Relaxed structures from a DFT study of SiI3 adsorbed on Si-terminated TiSi(210) (axes b < c < a)

They can include metastable forms and reference structures, such as a clean host or a free molecule. Learned potentials proposed many of the starting structures, and made any amorphous part.

A slab (I3Si33Ti32), relaxed in rev-vdW-DF2 with the first 36 atoms held:
68
Lattice="10.9641 0 0 -4.5495 8.8918 0 0 0 25" pbc="T T F"
Si -0.157 1.901 6
Si 4.657 3.206 6
Si -2.432 6.347 6
Si 2.382 7.652 6
Ti 2.087 3.151 6.142
Ti 6.984 4.295 6.142
Ti -0.188 7.597 6.142
Ti 4.709 8.741 6.142
Ti 1.447 0.019 6.636
Ti 6.344 1.162 6.636
Ti -0.828 4.465 6.636
Ti 4.069 5.608 6.636
Si 3.774 1.107 6.778
Si 8.588 2.413 6.778
Si 1.499 5.553 6.778
Si 6.313 6.859 6.778
Si 8.401 0.67 8.426
Si 2.251 1.975 8.426
Si 6.126 5.116 8.426
Si -0.024 6.421 8.426
Ti -0.319 1.92 8.568
Ti 4.578 3.064 8.568
Ti -2.594 6.366 8.568
Ti 2.303 7.51 8.568
Ti 7.73 3.234 9.062
Ti 1.663 4.377 9.062
Ti 5.455 7.68 9.062
Ti -0.612 8.823 9.062
Si 6.182 1.181 9.204
Si -0.907 4.322 9.204
Si 3.907 5.627 9.204
Si -3.182 8.768 9.204
Si -0.155 0.744 10.852
Si 3.72 3.885 10.852
Si -2.43 5.19 10.852
Si 1.445 8.331 10.852
Ti 8.24 0.683 11.037
Ti 2.162 1.84 11.034
Ti 5.96 5.135 11.019
Ti -0.099 6.277 11.015
Ti 5.327 2.014 11.502
Ti -0.736 3.141 11.5
Ti 3.053 6.452 11.502
Ti -3.008 7.585 11.509
Si 7.634 3.13 11.613
Si -0.76 8.834 11.646
Si 1.517 4.372 11.676
Si 5.362 7.559 11.671
Ti -0.207 0.634 13.346
Ti -2.438 5.042 13.334
Ti 1.341 8.382 13.341
Ti 3.609 3.923 13.356
Si -0.929 7.173 13.402
Si 1.328 2.718 13.518
Si 6.205 3.925 13.476
Si 3.915 8.361 13.523
Ti 7.875 1.895 13.756
Ti 2.977 0.835 13.933
Ti 0.623 5.273 13.944
Ti 5.564 6.327 13.963
Si -3.173 7.594 14.142
Si 5.29 1.861 14.16
Si -0.925 3.108 14.151
Si 2.922 6.298 14.152
Si -2.656 7.262 16.469
I -0.186 5.803 16.627
I 2.806 0.977 16.74
I 5.59 6.077 16.693

A slab (I3Si33Ti32), relaxed in rev-vdW-DF2 with the first 36 atoms held:
68
Lattice="10.9641 0 0 -4.5495 8.8918 0 0 0 25" pbc="T T F"
Si -0.157 1.901 6
Si 4.657 3.206 6
Si -2.432 6.347 6
Si 2.382 7.652 6
Ti 2.087 3.151 6.142
Ti 6.984 4.295 6.142
Ti -0.188 7.597 6.142
Ti 4.709 8.741 6.142
Ti 1.447 0.019 6.636
Ti 6.344 1.162 6.636
Ti -0.828 4.465 6.636
Ti 4.069 5.608 6.636
Si 3.774 1.107 6.778
Si 8.588 2.413 6.778
Si 1.499 5.553 6.778
Si 6.313 6.859 6.778
Si 8.401 0.67 8.426
Si 2.251 1.975 8.426
Si 6.126 5.116 8.426
Si -0.024 6.421 8.426
Ti -0.319 1.92 8.568
Ti 4.578 3.064 8.568
Ti -2.594 6.366 8.568
Ti 2.303 7.51 8.568
Ti 7.73 3.234 9.062
Ti 1.663 4.377 9.062
Ti 5.455 7.68 9.062
Ti -0.612 8.823 9.062
Si 6.182 1.181 9.204
Si -0.907 4.322 9.204
Si 3.907 5.627 9.204
Si -3.182 8.768 9.204
Si -0.155 0.744 10.852
Si 3.72 3.885 10.852
Si -2.43 5.19 10.852
Si 1.445 8.331 10.852
Ti 8.23 0.688 11.017
Ti 2.167 1.834 11.035
Ti 5.966 5.127 11.038
Ti -0.099 6.275 11.037
Ti 5.332 2.009 11.491
Ti -0.72 3.141 11.494
Ti 3.048 6.452 11.5
Ti -3.025 7.589 11.485
Si 5.351 7.575 11.616
Si 7.651 3.111 11.681
Si 1.52 4.366 11.67
Si -0.765 8.818 11.652
Ti -0.173 0.613 13.348
Ti 1.313 8.357 13.344
Ti 3.619 3.915 13.354
Ti -2.47 5.071 13.352
Si -0.978 7.141 13.439
Si 1.347 2.711 13.53
Si 6.2 3.932 13.512
Si 3.923 8.368 13.479
Ti 5.59 6.345 13.761
Ti 2.958 0.796 13.919
Ti 0.662 5.267 13.927
Ti 7.864 1.901 14.02
Si 5.217 1.877 14.109
Si -0.897 3.152 14.128
Si -3.21 7.566 14.14
Si 3.001 6.29 14.153
Si 0.599 8.048 15.68
I 7.779 1.732 16.691
I 0.14 5.633 16.701
I 3.064 0.471 16.756

A slab (I3Si33Ti32), relaxed in rev-vdW-DF2 with the first 36 atoms held:
68
Lattice="10.9641 0 0 -4.5495 8.8918 0 0 0 25" pbc="T T F"
Si -0.157 1.901 6
Si 4.657 3.206 6
Si -2.432 6.347 6
Si 2.382 7.652 6
Ti 2.087 3.151 6.142
Ti 6.984 4.295 6.142
Ti -0.188 7.597 6.142
Ti 4.709 8.741 6.142
Ti 1.447 0.019 6.636
Ti 6.344 1.162 6.636
Ti -0.828 4.465 6.636
Ti 4.069 5.608 6.636
Si 3.774 1.107 6.778
Si 8.588 2.413 6.778
Si 1.499 5.553 6.778
Si 6.313 6.859 6.778
Si 8.401 0.67 8.426
Si 2.251 1.975 8.426
Si 6.126 5.116 8.426
Si -0.024 6.421 8.426
Ti -0.319 1.92 8.568
Ti 4.578 3.064 8.568
Ti -2.594 6.366 8.568
Ti 2.303 7.51 8.568
Ti 7.73 3.234 9.062
Ti 1.663 4.377 9.062
Ti 5.455 7.68 9.062
Ti -0.612 8.823 9.062
Si 6.182 1.181 9.204
Si -0.907 4.322 9.204
Si 3.907 5.627 9.204
Si -3.182 8.768 9.204
Si -0.155 0.744 10.852
Si 3.72 3.885 10.852
Si -2.43 5.19 10.852
Si 1.445 8.331 10.852
Ti 8.239 0.701 11.009
Ti 2.162 1.833 11.039
Ti 5.96 5.138 11.035
Ti -0.093 6.268 11.004
Ti 5.328 2.016 11.504
Ti -0.739 3.14 11.496
Ti 3.05 6.44 11.491
Ti -2.997 7.588 11.5
Si 7.629 3.135 11.617
Si 5.367 7.562 11.636
Si -0.757 8.831 11.641
Si 1.515 4.357 11.682
Ti -2.432 5.015 13.332
Ti 1.314 8.375 13.348
Ti -0.241 0.572 13.429
Ti 3.602 3.923 13.354
Si -0.896 7.122 13.363
Si 3.839 8.355 13.37
Si 1.329 2.682 13.533
Si 6.194 3.95 13.519
Ti 7.866 1.893 13.755
Ti 5.56 6.405 13.883
Ti 2.983 0.789 13.952
Ti 0.655 5.25 13.976
Si 5.289 1.859 14.147
Si -3.085 7.501 14.12
Si -0.925 3.106 14.157
Si 2.967 6.295 14.154
I 5.573 8.241 16.194
Si -2.53 7.544 16.473
I 0.097 5.986 16.613
I 2.96 1.13 16.762

A slab (I3Si33Ti32), relaxed in rev-vdW-DF2 with the first 36 atoms held:
68
Lattice="10.9641 0 0 -4.5495 8.8918 0 0 0 25" pbc="T T F"
Si -0.157 1.901 6
Si 4.657 3.206 6
Si -2.432 6.347 6
Si 2.382 7.652 6
Ti 2.087 3.151 6.142
Ti 6.984 4.295 6.142
Ti -0.188 7.597 6.142
Ti 4.709 8.741 6.142
Ti 1.447 0.019 6.636
Ti 6.344 1.162 6.636
Ti -0.828 4.465 6.636
Ti 4.069 5.608 6.636
Si 3.774 1.107 6.778
Si 8.588 2.413 6.778
Si 1.499 5.553 6.778
Si 6.313 6.859 6.778
Si 8.401 0.67 8.426
Si 2.251 1.975 8.426
Si 6.126 5.116 8.426
Si -0.024 6.421 8.426
Ti -0.319 1.92 8.568
Ti 4.578 3.064 8.568
Ti -2.594 6.366 8.568
Ti 2.303 7.51 8.568
Ti 7.73 3.234 9.062
Ti 1.663 4.377 9.062
Ti 5.455 7.68 9.062
Ti -0.612 8.823 9.062
Si 6.182 1.181 9.204
Si -0.907 4.322 9.204
Si 3.907 5.627 9.204
Si -3.182 8.768 9.204
Si -0.155 0.744 10.852
Si 3.72 3.885 10.852
Si -2.43 5.19 10.852
Si 1.445 8.331 10.852
Ti 8.232 0.689 11.025
Ti 2.165 1.837 11.029
Ti 5.968 5.133 11.035
Ti -0.103 6.278 11.019
Ti 5.33 1.996 11.52
Ti -0.734 3.144 11.499
Ti 3.054 6.454 11.485
Ti -3.025 7.592 11.481
Si 1.52 4.374 11.648
Si 5.349 7.584 11.615
Si -0.767 8.818 11.643
Si 7.644 3.111 11.672
Ti -0.195 0.634 13.349
Ti 3.623 3.901 13.338
Ti -2.469 5.083 13.34
Si -1.006 7.168 13.419
Ti 1.291 8.318 13.415
Si 1.323 2.75 13.493
Si 6.221 3.934 13.524
Si 3.917 8.367 13.5
Ti 5.617 6.345 13.739
Ti 2.895 0.813 13.906
Ti 0.699 5.337 13.869
Ti 7.927 1.906 13.957
Si 5.221 1.863 14.121
Si 3.095 6.229 14.072
Si -3.221 7.577 14.132
Si -0.877 3.248 14.164
Si 5.392 1.001 16.321
I 1.004 7.001 16.272
I 2.496 0.828 16.631
I 8.218 1.507 16.671

A slab (I3Si33Ti32), relaxed in rev-vdW-DF2 with the first 36 atoms held:
68
Lattice="10.9641 0 0 -4.5495 8.8918 0 0 0 25" pbc="T T F"
Si -0.157 1.901 6
Si 4.657 3.206 6
Si -2.432 6.347 6
Si 2.382 7.652 6
Ti 2.087 3.151 6.142
Ti 6.984 4.295 6.142
Ti -0.188 7.597 6.142
Ti 4.709 8.741 6.142
Ti 1.447 0.019 6.636
Ti 6.344 1.162 6.636
Ti -0.828 4.465 6.636
Ti 4.069 5.608 6.636
Si 3.774 1.107 6.778
Si 8.588 2.413 6.778
Si 1.499 5.553 6.778
Si 6.313 6.859 6.778
Si 8.401 0.67 8.426
Si 2.251 1.975 8.426
Si 6.126 5.116 8.426
Si -0.024 6.421 8.426
Ti -0.319 1.92 8.568
Ti 4.578 3.064 8.568
Ti -2.594 6.366 8.568
Ti 2.303 7.51 8.568
Ti 7.73 3.234 9.062
Ti 1.663 4.377 9.062
Ti 5.455 7.68 9.062
Ti -0.612 8.823 9.062
Si 6.182 1.181 9.204
Si -0.907 4.322 9.204
Si 3.907 5.627 9.204
Si -3.182 8.768 9.204
Si -0.155 0.744 10.852
Si 3.72 3.885 10.852
Si -2.43 5.19 10.852
Si 1.445 8.331 10.852
Ti 8.237 0.671 11.029
Ti 2.154 1.851 11.033
Ti 5.965 5.122 11.023
Ti -0.081 6.265 10.989
Ti 5.335 2.024 11.476
Ti -0.722 3.144 11.497
Ti 3.059 6.454 11.492
Ti -3.013 7.607 11.496
Si -0.756 8.85 11.601
Si 7.648 3.105 11.667
Si 1.518 4.377 11.69
Si 5.377 7.551 11.686
Si -1.028 7.091 13.22
Ti -0.173 0.624 13.362
Ti 3.601 3.929 13.361
Ti -2.487 5.038 13.355
Ti 1.288 8.329 13.362
Si 6.179 3.936 13.467
Si 3.912 8.358 13.481
Si 1.331 2.727 13.55
Ti 2.95 0.779 13.836
Ti 7.833 1.891 13.984
Ti 0.597 5.318 13.954
Ti 5.58 6.338 14.029
Si 5.172 1.91 14.107
Si -0.917 3.126 14.129
Si 2.929 6.297 14.136
Si -3.158 7.616 14.19
Si -0.302 7.952 15.354
I 7.532 1.512 16.597
I -0.307 5.645 16.669
I 5.568 6.049 16.659
